Relaxed point defects in ScVO4 (I41/a)

Each is one defect in a periodic cell, named by the atoms that it adds and removes. Nearby atoms may have rearranged, and its site needn't be the most stable one. Unless it was free, the lattice is the bulk crystal's, which may come from another functional.

One interstitial Ni atom (NiO64Sc16V16, charge +2, atomic moments summing to 1.9 μB), loosely relaxed in HSE06:
97
Lattice="-9.7023 0 0 0 -9.7023 0 -4.8512 -4.8512 10.6206" pbc="T T T"
O -6.007 -6.865 0.448
O -8.548 -0.413 0.449
O -1.202 -6.809 0.468
O -8.601 -5.266 0.465
O -5.954 -2.012 0.466
O -3.652 -0.469 0.468
O -3.615 -5.28 0.575
O -1.237 -1.997 0.573
Ni -2.426 -3.639 0.737
Sc -9.684 -8.485 1.315
Sc -4.872 -8.495 1.315
V -7.314 -6.095 1.276
V -7.241 -1.183 1.277
Sc -5.065 -3.703 1.435
Sc -9.49 -3.575 1.435
V -2.385 -6.16 1.469
V -2.468 -1.117 1.468
O -6.491 -9.658 2.19
O -1.628 -9.549 2.227
O -3.226 -7.432 2.226
O -8.065 -7.322 2.19
O -6.571 -4.857 2.221
O -1.571 -4.699 2.161
O -3.282 -2.578 2.16
O -7.987 -2.418 2.223
O -4.001 -9.795 3.044
O -10.557 -7.18 3.045
O -8.944 -9.611 3.117
O -5.613 -7.367 3.116
O -4.056 -4.88 3.129
O -10.503 -2.395 3.13
O -8.92 -4.729 3.162
O -5.636 -2.547 3.161
V -4.861 -10.956 3.994
V -9.7 -10.868 4.019
Sc -7.278 -8.489 3.981
Sc -2.428 -8.489 4.028
V -4.857 -6.11 4.018
V -9.695 -6.021 3.996
Sc -2.427 -3.637 4.047
Sc -7.278 -3.638 4.064
O -6.114 -10.136 4.819
O -8.443 -6.844 4.82
O -8.45 -11.704 4.868
O -3.592 -11.72 4.873
O -10.994 -10.117 4.877
O -3.562 -6.858 4.876
O -10.963 -5.255 4.875
O -6.106 -5.274 4.868
O -8.469 -9.296 5.713
O -6.09 -7.684 5.712
O -3.623 -9.279 5.756
O -10.938 -7.699 5.756
O -8.431 -4.433 5.77
O -3.57 -4.418 5.787
O -10.987 -2.857 5.786
O -6.125 -2.845 5.77
Sc -12.143 -10.916 6.639
Sc -7.306 -10.949 6.609
V -9.713 -8.536 6.62
V -4.846 -8.441 6.622
Sc -12.116 -6.062 6.64
Sc -7.251 -6.03 6.609
V -9.721 -3.669 6.629
V -4.836 -3.607 6.631
O -8.947 -12.14 7.519
O -4.092 -12.029 7.511
O -10.523 -9.777 7.501
O -5.729 -9.656 7.497
O -8.831 -7.322 7.496
O -4.033 -7.2 7.501
O -10.463 -4.949 7.511
O -5.61 -4.839 7.521
O -8.131 -9.865 8.297
O -6.425 -7.116 8.296
O -11.365 -12.1 8.44
O -6.512 -12.053 8.432
O -12.944 -9.726 8.425
O -11.315 -7.252 8.426
O -12.893 -4.879 8.441
O -8.043 -4.927 8.433
V -7.277 -8.491 8.906
V -12.128 -13.341 9.339
V -7.278 -13.341 9.284
Sc -9.722 -10.959 9.267
Sc -4.864 -10.903 9.254
V -12.129 -8.489 9.299
Sc -9.691 -6.077 9.254
Sc -4.834 -6.019 9.267
O -6.093 -9.209 9.96
O -8.46 -7.77 9.958
O -10.858 -14.16 10.189
O -6.007 -14.102 10.17
O -8.548 -12.579 10.169
O -13.398 -12.521 10.189
O -10.886 -9.299 10.193
O -13.369 -7.678 10.194

One interstitial Ni atom (NiO64Sc16V16, charge +1, atomic moments summing to 2.9 μB), loosely relaxed in HSE06:
97
Lattice="-9.7023 0 0 0 -9.7023 0 -4.8512 -4.8512 10.6206" pbc="T T T"
O -1.108 -6.834 0.442
O -6.008 -6.858 0.464
O -8.583 -5.26 0.471
O -5.964 -2.005 0.464
O -3.657 -0.456 0.459
O -8.545 -0.423 0.451
O -3.701 -5.229 0.56
O -1.236 -2.01 0.561
Ni -2.451 -3.655 0.714
Sc -4.863 -8.487 1.337
Sc -9.706 -8.447 1.286
V -7.313 -6.092 1.292
V -7.246 -1.186 1.286
Sc -5.047 -3.736 1.408
Sc -9.519 -3.583 1.446
V -2.387 -6.185 1.488
V -2.467 -1.122 1.451
O -1.555 -4.645 2.133
O -3.277 -2.572 2.149
O -6.495 -9.655 2.194
O -1.626 -9.56 2.221
O -8.08 -7.319 2.194
O -6.562 -4.856 2.234
O -7.988 -2.426 2.231
O -3.287 -7.474 2.258
O -10.568 -7.194 3.045
O -4.006 -9.823 3.051
O -8.945 -9.612 3.12
O -5.651 -7.363 3.133
O -4.037 -4.885 3.137
O -10.495 -2.385 3.138
O -8.913 -4.739 3.168
O -5.628 -2.549 3.162
V -4.861 -10.972 4.009
V -9.697 -10.858 4.029
Sc -7.288 -8.492 3.978
Sc -2.454 -8.485 3.998
V -4.852 -6.116 4.013
V -9.699 -6.032 3.987
Sc -2.404 -3.646 4.014
Sc -7.273 -3.638 4.056
O -6.118 -10.133 4.823
O -8.446 -6.842 4.825
O -8.443 -11.703 4.872
O -3.582 -11.736 4.877
O -10.995 -10.113 4.88
O -3.576 -6.866 4.894
O -10.964 -5.264 4.863
O -6.094 -5.273 4.869
O -8.476 -9.296 5.71
O -3.624 -9.294 5.749
O -6.099 -7.687 5.724
O -10.939 -7.695 5.756
O -8.427 -4.424 5.777
O -3.558 -4.424 5.786
O -10.975 -2.859 5.786
O -6.112 -2.841 5.762
Sc -12.139 -10.921 6.649
Sc -7.303 -10.948 6.603
V -9.716 -8.529 6.621
V -4.846 -8.454 6.618
Sc -12.116 -6.062 6.646
Sc -7.246 -6.023 6.608
V -9.71 -3.654 6.641
V -4.825 -3.613 6.624
O -8.941 -12.121 7.525
O -4.084 -12.048 7.52
O -10.524 -9.762 7.506
O -5.721 -9.667 7.488
O -8.824 -7.314 7.491
O -4.03 -7.222 7.507
O -10.462 -4.94 7.513
O -5.602 -4.845 7.511
O -8.131 -9.845 8.284
O -6.423 -7.105 8.3
O -11.341 -12.084 8.439
O -6.516 -12.064 8.415
O -12.954 -9.738 8.424
O -11.317 -7.247 8.42
O -12.886 -4.893 8.434
O -8.046 -4.906 8.438
V -7.292 -8.472 8.91
V -12.107 -13.339 9.312
V -7.27 -13.332 9.298
Sc -9.687 -10.918 9.328
Sc -4.895 -10.935 9.308
V -12.151 -8.489 9.283
Sc -9.699 -6.063 9.26
Sc -4.828 -6.025 9.275
O -6.108 -9.214 9.946
O -8.478 -7.74 9.952
O -10.849 -14.148 10.178
O -5.999 -14.128 10.157
O -8.53 -12.555 10.186
O -13.359 -12.534 10.181
O -10.916 -9.289 10.184
O -13.385 -7.683 10.185

One interstitial Ni atom (NiO64Sc16V16, atomic moments summing to 1.9 μB), relaxed in HSE06:
97
Lattice="-9.7023 0 0 0 -9.7023 0 -4.8512 -4.8512 10.6206" pbc="T T T"
O -1.122 -6.86 0.434
O -3.743 -0.429 0.437
O -6.018 -6.854 0.468
O -8.572 -5.27 0.474
O -3.692 -5.225 0.548
O -1.139 -2.07 0.545
O -5.967 -2.012 0.47
O -8.547 -0.431 0.462
Ni -2.424 -3.649 0.702
Sc -9.727 -8.455 1.303
Sc -4.847 -8.533 1.304
V -7.308 -6.092 1.307
V -7.244 -1.19 1.288
Sc -5.016 -3.73 1.418
Sc -9.525 -3.553 1.415
V -2.382 -6.179 1.513
V -2.455 -1.109 1.463
O -1.541 -4.645 2.137
O -3.297 -2.622 2.122
O -6.491 -9.659 2.195
O -3.302 -7.472 2.247
O -8.089 -7.317 2.204
O -6.553 -4.849 2.243
O -7.991 -2.426 2.237
O -1.576 -9.514 2.252
O -10.59 -7.15 3.034
O -4.015 -9.805 3.062
O -8.92 -9.607 3.144
O -5.659 -7.363 3.137
O -4.027 -4.905 3.133
O -10.513 -2.372 3.141
O -8.913 -4.723 3.171
O -5.63 -2.544 3.172
V -4.861 -10.962 4.012
V -9.707 -10.85 4.028
Sc -7.285 -8.49 3.977
Sc -2.437 -8.497 3.971
V -4.857 -6.125 4.014
V -9.704 -6.01 3.987
Sc -7.274 -3.632 4.049
Sc -2.423 -3.631 3.982
O -6.128 -10.136 4.83
O -8.456 -6.84 4.818
O -8.454 -11.702 4.868
O -3.579 -11.727 4.87
O -10.99 -10.108 4.903
O -3.584 -6.872 4.894
O -6.095 -5.268 4.867
O -10.967 -5.246 4.868
O -8.474 -9.286 5.726
O -10.951 -7.685 5.743
O -6.102 -7.685 5.722
O -3.632 -9.298 5.752
O -8.429 -4.423 5.773
O -3.565 -4.421 5.782
O -10.985 -2.853 5.783
O -6.116 -2.844 5.77
Sc -7.31 -10.949 6.6
V -9.722 -8.506 6.619
V -4.849 -8.456 6.618
Sc -7.251 -6.022 6.602
V -9.716 -3.644 6.633
V -4.834 -3.629 6.631
Sc -12.137 -10.919 6.661
Sc -12.117 -6.057 6.654
O -8.949 -12.105 7.509
O -4.086 -12.059 7.521
O -10.528 -9.733 7.518
O -5.734 -9.669 7.489
O -8.844 -7.281 7.471
O -4.027 -7.235 7.508
O -10.468 -4.916 7.52
O -5.604 -4.867 7.51
O -8.124 -9.852 8.289
O -6.422 -7.129 8.281
O -11.347 -12.073 8.435
O -6.515 -12.091 8.421
O -12.951 -9.75 8.422
O -11.305 -7.233 8.415
O -12.908 -4.905 8.43
O -8.037 -4.894 8.421
V -7.251 -8.502 8.914
V -12.127 -13.34 9.29
V -7.279 -13.341 9.318
Sc -4.888 -10.961 9.323
Sc -9.683 -10.905 9.346
V -12.122 -8.494 9.261
Sc -4.855 -6.066 9.335
Sc -9.661 -6.034 9.31
O -6.075 -9.248 9.949
O -8.441 -7.74 9.929
O -6.016 -14.16 10.177
O -10.889 -14.142 10.172
O -13.374 -12.549 10.171
O -8.554 -12.542 10.163
O -10.895 -9.284 10.179
O -13.342 -7.696 10.175

One interstitial Co atom (CoO64Sc16V16, charge +3), loosely relaxed in r2SCAN:
97
Lattice="-9.7023 0 0 0 -9.7023 0 -4.8512 -4.8512 10.6206" pbc="T T T"
O -5.993 -6.867 0.444
O -1.179 -6.863 0.435
O -8.56 -0.43 0.446
O -3.671 -0.436 0.44
O -8.608 -5.265 0.451
O -5.955 -2.033 0.452
O -3.542 -5.188 0.614
O -1.316 -2.108 0.616
Co -2.427 -3.651 0.7
Sc -9.66 -8.505 1.304
Sc -4.896 -8.489 1.3
V -7.322 -6.101 1.277
V -7.234 -1.192 1.283
Sc -5.071 -3.737 1.416
Sc -9.486 -3.559 1.42
V -2.336 -6.219 1.483
V -2.523 -1.084 1.494
O -1.561 -4.614 2.05
O -3.289 -2.693 2.058
O -6.467 -9.665 2.207
O -1.608 -9.54 2.219
O -3.238 -7.468 2.221
O -8.081 -7.328 2.209
O -6.58 -4.87 2.248
O -7.976 -2.423 2.254
O -3.914 -9.926 2.985
O -10.629 -7.094 2.976
O -8.944 -9.607 3.113
O -5.605 -7.392 3.116
O -4.023 -4.919 3.134
O -10.523 -2.394 3.134
O -8.944 -4.733 3.158
O -5.609 -2.565 3.158
V -4.86 -10.984 4.023
V -9.698 -10.877 4.032
Sc -7.275 -8.499 3.98
Sc -2.424 -8.509 4.048
V -4.851 -6.129 4.04
V -9.691 -6.026 4.011
Sc -2.422 -3.655 4.046
Sc -7.276 -3.648 4.067
O -6.11 -10.12 4.837
O -8.443 -6.876 4.84
O -3.574 -11.774 4.88
O -8.443 -11.724 4.884
O -11.001 -10.117 4.892
O -3.551 -6.902 4.9
O -6.108 -5.272 4.882
O -10.979 -5.249 4.871
O -8.462 -9.319 5.721
O -3.639 -9.332 5.723
O -10.912 -7.689 5.727
O -6.095 -7.679 5.721
O -8.437 -4.46 5.757
O -3.573 -4.457 5.776
O -10.976 -2.862 5.778
O -6.113 -2.832 5.752
Sc -7.307 -10.964 6.62
Sc -12.142 -10.939 6.636
V -9.706 -8.545 6.633
V -4.846 -8.465 6.622
Sc -12.112 -6.077 6.636
Sc -7.247 -6.037 6.62
V -9.716 -3.679 6.639
V -4.835 -3.625 6.628
O -8.923 -12.143 7.536
O -4.078 -12.051 7.527
O -10.535 -9.789 7.506
O -5.751 -9.652 7.547
O -4.021 -7.231 7.509
O -10.474 -4.969 7.523
O -5.629 -4.855 7.529
O -8.796 -7.351 7.554
O -8.153 -9.878 8.319
O -6.408 -7.112 8.328
O -11.35 -12.11 8.412
O -6.49 -12.07 8.431
O -12.953 -9.746 8.407
O -11.299 -7.27 8.403
O -12.904 -4.907 8.418
O -8.068 -4.92 8.432
V -7.286 -8.493 8.908
Sc -9.741 -10.982 9.246
V -12.13 -13.356 9.314
V -7.276 -13.348 9.299
Sc -4.855 -10.918 9.255
V -12.132 -8.504 9.291
Sc -9.702 -6.083 9.255
Sc -4.819 -6.023 9.252
O -6.12 -9.221 10.032
O -8.447 -7.775 10.043
O -10.866 -14.174 10.191
O -6.018 -14.168 10.191
O -13.386 -12.527 10.192
O -8.529 -12.527 10.202
O -10.883 -9.325 10.194
O -13.379 -7.678 10.193

One interstitial Co atom (CoO64Sc16V16, charge +1, atomic moments summing to 2 μB), relaxed in r2SCAN:
97
Lattice="-9.7023 0 0 0 -9.7023 0 -4.8512 -4.8512 10.6206" pbc="T T T"
O -8.552 -0.394 0.449
O -6.014 -6.886 0.451
O -1.196 -6.824 0.469
O -8.57 -5.265 0.459
O -3.665 -5.306 0.511
O -5.97 -2.015 0.456
O -1.179 -1.974 0.503
O -3.663 -0.454 0.467
Co -2.423 -3.639 0.652
Sc -9.7 -8.471 1.326
Sc -4.861 -8.511 1.327
V -7.299 -6.092 1.305
V -7.254 -1.186 1.289
V -2.411 -6.125 1.442
Sc -5.007 -3.683 1.382
Sc -9.538 -3.592 1.382
V -2.434 -1.147 1.427
O -3.265 -2.575 2.148
O -6.486 -9.657 2.213
O -1.617 -9.555 2.234
O -3.25 -7.417 2.235
O -8.082 -7.325 2.218
O -6.524 -4.846 2.237
O -1.577 -4.691 2.155
O -8.014 -2.431 2.23
O -4.019 -9.759 3.066
O -8.932 -9.616 3.118
O -5.636 -7.365 3.113
O -10.558 -7.206 3.06
O -4.02 -4.87 3.098
O -8.908 -4.748 3.135
O -5.634 -2.528 3.138
O -10.524 -2.396 3.099
V -9.709 -10.875 4.017
V -4.873 -10.941 4.009
Sc -7.28 -8.494 3.987
Sc -2.433 -8.487 4.009
V -4.847 -6.101 4
V -9.684 -6.034 4
Sc -7.272 -3.638 4.032
Sc -2.424 -3.632 4.023
O -8.429 -6.861 4.847
O -8.462 -11.727 4.875
O -3.587 -11.726 4.872
O -11.001 -10.105 4.886
O -6.142 -10.125 4.851
O -3.563 -6.863 4.88
O -6.088 -5.261 4.872
O -10.956 -5.239 4.876
O -8.472 -9.313 5.721
O -6.095 -7.676 5.724
O -3.636 -9.294 5.756
O -10.943 -7.681 5.751
O -8.418 -4.45 5.75
O -3.563 -4.426 5.77
O -10.99 -2.839 5.765
O -6.127 -2.832 5.75
Sc -12.147 -10.916 6.644
Sc -7.318 -10.943 6.633
V -9.715 -8.527 6.634
V -4.853 -8.447 6.647
Sc -12.113 -6.057 6.644
Sc -7.241 -6.043 6.632
V -9.716 -3.671 6.608
V -4.837 -3.608 6.62
O -8.937 -12.146 7.524
O -4.088 -12.029 7.511
O -10.542 -9.771 7.519
O -5.755 -9.661 7.525
O -8.819 -7.314 7.508
O -4.017 -7.196 7.515
O -10.469 -4.941 7.51
O -5.622 -4.842 7.526
O -8.149 -9.883 8.345
O -6.405 -7.11 8.338
O -11.362 -12.09 8.432
O -6.503 -12.053 8.419
O -12.967 -9.726 8.405
O -11.298 -7.242 8.406
O -12.901 -4.88 8.426
O -8.05 -4.939 8.421
V -7.264 -8.503 8.972
V -12.131 -13.339 9.34
V -7.281 -13.343 9.278
Sc -9.716 -10.955 9.282
Sc -4.873 -10.9 9.276
V -12.125 -8.49 9.283
Sc -9.677 -6.087 9.274
Sc -4.841 -6.024 9.282
O -5.999 -9.249 10.019
O -8.536 -7.737 10.003
O -10.86 -14.169 10.198
O -6.008 -14.102 10.18
O -8.558 -12.584 10.173
O -13.409 -12.518 10.195
O -10.894 -9.315 10.191
O -13.353 -7.662 10.193

One interstitial Co atom (CoO64Sc16V16, charge -1, atomic moments summing to 3.9 μB), loosely relaxed in r2SCAN:
97
Lattice="-9.7023 0 0 0 -9.7023 0 -4.8512 -4.8512 10.6206" pbc="T T T"
O -1.124 -6.866 0.448
O -3.724 -0.416 0.449
O -6.019 -6.886 0.455
O -8.569 -5.262 0.46
O -3.762 -5.255 0.513
O -5.987 -2.017 0.463
O -1.093 -2.019 0.514
O -8.531 -0.392 0.455
Co -2.428 -3.635 0.612
Sc -4.823 -8.535 1.314
Sc -9.728 -8.445 1.315
V -7.3 -6.09 1.302
V -7.254 -1.189 1.304
V -2.425 -6.143 1.447
Sc -4.981 -3.706 1.374
Sc -9.58 -3.577 1.372
V -2.43 -1.138 1.46
O -1.564 -4.658 2.139
O -3.297 -2.623 2.139
O -6.466 -9.664 2.221
O -3.292 -7.468 2.248
O -8.084 -7.32 2.219
O -6.529 -4.846 2.239
O -8.031 -2.43 2.237
O -1.555 -9.516 2.252
O -3.993 -9.798 3.068
O -8.892 -9.611 3.133
O -5.659 -7.367 3.135
O -10.554 -7.186 3.073
O -4.025 -4.898 3.116
O -8.906 -4.734 3.146
O -5.656 -2.54 3.147
O -10.542 -2.379 3.111
V -4.872 -10.96 4.003
V -9.717 -10.855 4.009
Sc -7.278 -8.487 3.983
Sc -2.425 -8.486 3.951
V -4.844 -6.123 4.018
V -9.686 -6.017 4.007
Sc -7.281 -3.638 4.026
Sc -2.429 -3.642 3.959
O -6.136 -10.123 4.845
O -8.415 -6.852 4.844
O -8.476 -11.721 4.875
O -3.601 -11.746 4.881
O -10.996 -10.1 4.9
O -3.557 -6.879 4.901
O -6.088 -5.252 4.879
O -10.962 -5.234 4.884
O -8.472 -9.304 5.729
O -10.927 -7.674 5.749
O -6.08 -7.669 5.726
O -3.63 -9.307 5.751
O -8.428 -4.446 5.752
O -3.562 -4.438 5.763
O -11.004 -2.84 5.765
O -6.139 -2.828 5.753
Sc -7.323 -10.944 6.628
V -9.712 -8.514 6.645
V -4.844 -8.461 6.644
Sc -7.237 -6.031 6.627
V -9.725 -3.656 6.61
V -4.839 -3.618 6.608
Sc -12.149 -10.923 6.654
Sc -12.11 -6.055 6.653
O -8.946 -12.126 7.514
O -4.087 -12.052 7.515
O -10.556 -9.752 7.528
O -5.761 -9.671 7.505
O -8.803 -7.297 7.5
O -4.002 -7.225 7.528
O -10.472 -4.925 7.519
O -5.612 -4.849 7.516
O -8.155 -9.872 8.326
O -6.402 -7.104 8.326
O -11.35 -12.078 8.423
O -6.512 -12.07 8.407
O -12.986 -9.743 8.396
O -11.274 -7.236 8.396
O -12.908 -4.903 8.424
O -8.043 -4.905 8.407
V -7.271 -8.493 8.964
V -12.129 -8.489 9.244
V -12.127 -13.343 9.309
V -7.275 -13.34 9.308
Sc -9.692 -10.915 9.338
Sc -4.905 -10.935 9.326
Sc -4.864 -6.063 9.34
Sc -9.643 -6.046 9.325
O -6 -9.268 9.996
O -8.548 -7.711 9.987
O -10.874 -14.158 10.187
O -6.001 -14.143 10.173
O -13.381 -12.526 10.184
O -8.548 -12.537 10.173
O -10.928 -9.308 10.179
O -13.33 -7.67 10.179

One interstitial Co atom (CoO64Sc16V16, atomic moments summing to 2.9 μB), loosely relaxed in r2SCAN:
97
Lattice="-9.7023 0 0 0 -9.7023 0 -4.8512 -4.8512 10.6206" pbc="T T T"
O -6.017 -6.891 0.453
O -1.162 -6.842 0.458
O -8.569 -5.258 0.459
O -3.706 -5.282 0.521
O -5.976 -2.021 0.457
O -1.145 -1.994 0.519
O -8.545 -0.389 0.452
O -3.692 -0.437 0.457
Co -2.425 -3.639 0.632
Sc -9.718 -8.464 1.323
Sc -4.843 -8.516 1.325
V -7.301 -6.092 1.303
V -7.254 -1.188 1.293
V -2.414 -6.142 1.438
Sc -4.99 -3.693 1.383
Sc -9.56 -3.586 1.384
V -2.435 -1.134 1.427
O -1.58 -4.678 2.138
O -3.267 -2.589 2.134
O -6.478 -9.658 2.213
O -1.592 -9.54 2.24
O -3.273 -7.439 2.242
O -8.087 -7.324 2.216
O -6.525 -4.847 2.237
O -8.021 -2.433 2.232
O -4.012 -9.773 3.073
O -8.916 -9.616 3.124
O -5.649 -7.366 3.121
O -10.556 -7.2 3.07
O -4.024 -4.876 3.114
O -8.907 -4.744 3.138
O -5.64 -2.534 3.14
O -10.524 -2.394 3.115
V -9.711 -10.868 4.019
V -4.872 -10.948 4.009
Sc -7.28 -8.492 3.983
Sc -2.431 -8.487 3.982
V -4.846 -6.11 4.005
V -9.686 -6.03 4.004
Sc -7.275 -3.638 4.027
Sc -2.425 -3.635 3.995
O -6.145 -10.123 4.849
O -8.419 -6.86 4.847
O -8.463 -11.728 4.877
O -3.588 -11.735 4.875
O -11.001 -10.1 4.892
O -3.563 -6.872 4.89
O -6.089 -5.256 4.874
O -10.962 -5.234 4.877
O -8.474 -9.313 5.723
O -6.09 -7.672 5.725
O -3.633 -9.298 5.755
O -10.936 -7.676 5.751
O -8.422 -4.451 5.751
O -3.563 -4.431 5.77
O -10.992 -2.838 5.767
O -6.129 -2.829 5.751
Sc -12.148 -10.917 6.645
Sc -7.317 -10.941 6.632
V -9.713 -8.525 6.638
V -4.85 -8.449 6.646
Sc -12.112 -6.056 6.644
Sc -7.24 -6.04 6.631
V -9.718 -3.666 6.61
V -4.838 -3.61 6.616
O -8.936 -12.142 7.523
O -4.085 -12.036 7.512
O -10.547 -9.767 7.521
O -5.751 -9.665 7.515
O -8.814 -7.311 7.505
O -4.011 -7.203 7.518
O -10.472 -4.937 7.511
O -5.621 -4.841 7.524
O -8.153 -9.879 8.336
O -6.4 -7.107 8.332
O -11.355 -12.085 8.431
O -6.503 -12.055 8.413
O -12.972 -9.733 8.405
O -11.29 -7.24 8.405
O -12.905 -4.888 8.428
O -8.052 -4.93 8.414
V -7.269 -8.497 8.97
V -12.128 -13.339 9.33
V -7.279 -13.342 9.284
Sc -9.703 -10.941 9.307
Sc -4.887 -10.912 9.296
V -12.126 -8.49 9.275
Sc -9.666 -6.073 9.292
Sc -4.851 -6.036 9.305
O -6.004 -9.258 10.007
O -8.539 -7.723 9.997
O -10.865 -14.167 10.192
O -6.007 -14.12 10.173
O -8.554 -12.566 10.169
O -13.398 -12.519 10.191
O -10.905 -9.315 10.189
O -13.347 -7.662 10.19

One interstitial Co atom (CoO64Sc16V16, charge +2, atomic moments summing to 1 μB), loosely relaxed in r2SCAN:
97
Lattice="-9.7023 0 0 0 -9.7023 0 -4.8512 -4.8512 10.6206" pbc="T T T"
O -6.02 -6.893 0.447
O -8.541 -0.386 0.445
O -1.214 -6.817 0.464
O -8.593 -5.255 0.455
O -3.663 -5.328 0.523
O -5.951 -2.024 0.453
O -1.177 -1.95 0.515
O -3.642 -0.463 0.461
Co -2.428 -3.642 0.703
Sc -9.69 -8.462 1.321
Sc -4.869 -8.522 1.322
V -7.315 -6.096 1.289
V -7.24 -1.184 1.279
Sc -5.038 -3.711 1.398
Sc -9.513 -3.563 1.393
V -2.418 -1.125 1.438
V -2.427 -6.154 1.452
O -1.581 -4.62 2.072
O -3.268 -2.643 2.073
O -6.481 -9.664 2.217
O -1.617 -9.528 2.227
O -3.248 -7.451 2.228
O -8.085 -7.319 2.22
O -6.549 -4.86 2.242
O -7.998 -2.419 2.237
O -3.989 -9.816 3.039
O -10.586 -7.147 3.034
O -8.943 -9.601 3.121
O -5.623 -7.38 3.118
O -4.001 -4.904 3.091
O -8.935 -4.734 3.14
O -5.617 -2.545 3.143
O -10.547 -2.365 3.092
V -4.875 -10.95 4.014
V -9.712 -10.864 4.022
Sc -7.281 -8.491 3.992
Sc -2.433 -8.488 4.023
V -4.846 -6.112 4.009
V -9.684 -6.024 4.011
Sc -7.275 -3.638 4.043
Sc -2.426 -3.632 4.027
O -8.467 -11.723 4.874
O -3.58 -11.735 4.863
O -11.008 -10.099 4.889
O -6.139 -10.122 4.853
O -8.429 -6.862 4.853
O -3.556 -6.872 4.886
O -6.086 -5.26 4.871
O -10.971 -5.23 4.867
O -8.474 -9.311 5.728
O -10.925 -7.674 5.748
O -6.09 -7.674 5.728
O -8.424 -4.45 5.746
O -6.127 -2.83 5.748
O -3.645 -9.301 5.753
O -3.568 -4.428 5.769
O -10.988 -2.839 5.766
Sc -12.15 -10.92 6.641
Sc -7.314 -10.948 6.624
V -9.714 -8.53 6.644
Sc -12.11 -6.053 6.64
Sc -7.243 -6.034 6.624
V -9.717 -3.669 6.612
V -4.839 -3.607 6.621
V -4.849 -8.443 6.652
O -8.933 -12.146 7.529
O -4.093 -12.023 7.512
O -10.544 -9.778 7.517
O -8.8 -7.336 7.549
O -4.012 -7.193 7.515
O -10.462 -4.949 7.511
O -5.624 -4.839 7.53
O -5.765 -9.64 7.556
O -8.154 -9.874 8.335
O -6.397 -7.116 8.329
O -11.364 -12.099 8.43
O -6.504 -12.042 8.421
O -12.97 -9.725 8.407
O -11.291 -7.248 8.407
O -12.897 -4.874 8.426
O -8.048 -4.945 8.421
V -7.265 -8.5 8.938
V -12.13 -13.34 9.347
V -7.28 -13.342 9.273
Sc -9.727 -10.972 9.277
Sc -4.872 -10.906 9.272
V -12.124 -8.49 9.285
Sc -9.677 -6.079 9.27
Sc -4.829 -6.006 9.277
O -8.455 -7.766 10.044
O -6.082 -9.221 10.052
O -10.853 -14.179 10.196
O -6.003 -14.092 10.178
O -8.559 -12.592 10.172
O -13.411 -12.507 10.195
O -10.89 -9.319 10.191
O -13.356 -7.658 10.193

One interstitial Co atom (CoO64Sc16V16, charge +4, atomic moments summing to 1 μB), loosely relaxed in r2SCAN:
97
Lattice="-9.7023 0 0 0 -9.7023 0 -4.8512 -4.8512 10.6206" pbc="T T T"
O -6 -6.865 0.437
O -1.187 -6.859 0.426
O -8.62 -5.259 0.446
O -5.956 -2.032 0.441
O -8.559 -0.43 0.437
O -3.67 -0.431 0.432
O -1.344 -2.136 0.641
O -3.51 -5.157 0.675
Co -2.433 -3.685 0.722
Sc -9.638 -8.517 1.294
Sc -4.909 -8.481 1.291
V -7.334 -6.102 1.269
V -7.229 -1.185 1.278
Sc -5.117 -3.735 1.414
Sc -9.462 -3.542 1.436
V -2.287 -6.268 1.54
V -2.533 -1.05 1.504
O -3.275 -2.72 2.04
O -1.539 -4.617 2.058
O -6.458 -9.667 2.207
O -1.598 -9.527 2.218
O -3.241 -7.496 2.229
O -8.094 -7.322 2.209
O -6.596 -4.877 2.249
O -7.957 -2.415 2.258
O -3.889 -9.96 2.966
O -10.656 -7.059 2.963
O -8.941 -9.604 3.111
O -5.606 -7.397 3.109
O -4.023 -4.927 3.13
O -10.524 -2.383 3.135
O -8.944 -4.724 3.167
O -5.589 -2.572 3.15
V -4.854 -10.989 4.025
V -9.692 -10.873 4.038
Sc -7.273 -8.501 3.981
V -4.854 -6.135 4.039
V -9.684 -6.015 4.019
Sc -2.429 -8.511 4.068
Sc -2.417 -3.658 4.057
Sc -7.269 -3.648 4.075
O -6.104 -10.126 4.835
O -8.451 -6.883 4.844
O -3.569 -11.776 4.878
O -8.441 -11.728 4.885
O -10.995 -10.11 4.899
O -3.552 -6.903 4.9
O -6.107 -5.275 4.881
O -10.971 -5.243 4.879
O -8.455 -9.327 5.725
O -3.647 -9.336 5.717
O -10.912 -7.682 5.72
O -6.095 -7.68 5.717
O -6.109 -2.833 5.748
O -8.435 -4.465 5.751
O -3.573 -4.456 5.773
O -10.974 -2.858 5.775
Sc -7.3 -10.975 6.617
Sc -12.141 -10.939 6.628
V -9.71 -8.549 6.619
V -4.846 -8.462 6.621
Sc -12.114 -6.075 6.632
Sc -7.243 -6.028 6.61
V -9.714 -3.682 6.633
V -4.831 -3.624 6.626
O -8.922 -12.153 7.536
O -4.081 -12.04 7.52
O -10.521 -9.789 7.502
O -4.026 -7.224 7.506
O -10.471 -4.972 7.52
O -5.631 -4.849 7.531
O -5.759 -9.637 7.562
O -8.781 -7.379 7.567
O -8.143 -9.9 8.342
O -6.412 -7.102 8.325
O -11.359 -12.112 8.403
O -6.485 -12.072 8.436
O -12.947 -9.736 8.399
O -11.302 -7.272 8.402
O -12.903 -4.898 8.408
O -8.069 -4.92 8.435
V -7.324 -8.467 8.867
Sc -9.766 -11.001 9.23
Sc -4.839 -10.916 9.235
Sc -9.714 -6.073 9.244
Sc -4.808 -6.008 9.233
V -12.133 -13.354 9.312
V -7.279 -13.347 9.3
V -12.136 -8.498 9.295
O -6.158 -9.188 10.042
O -8.452 -7.793 10.051
O -10.868 -14.173 10.188
O -6.029 -14.179 10.201
O -13.39 -12.522 10.189
O -8.525 -12.508 10.207
O -10.886 -9.329 10.194
O -13.395 -7.675 10.193
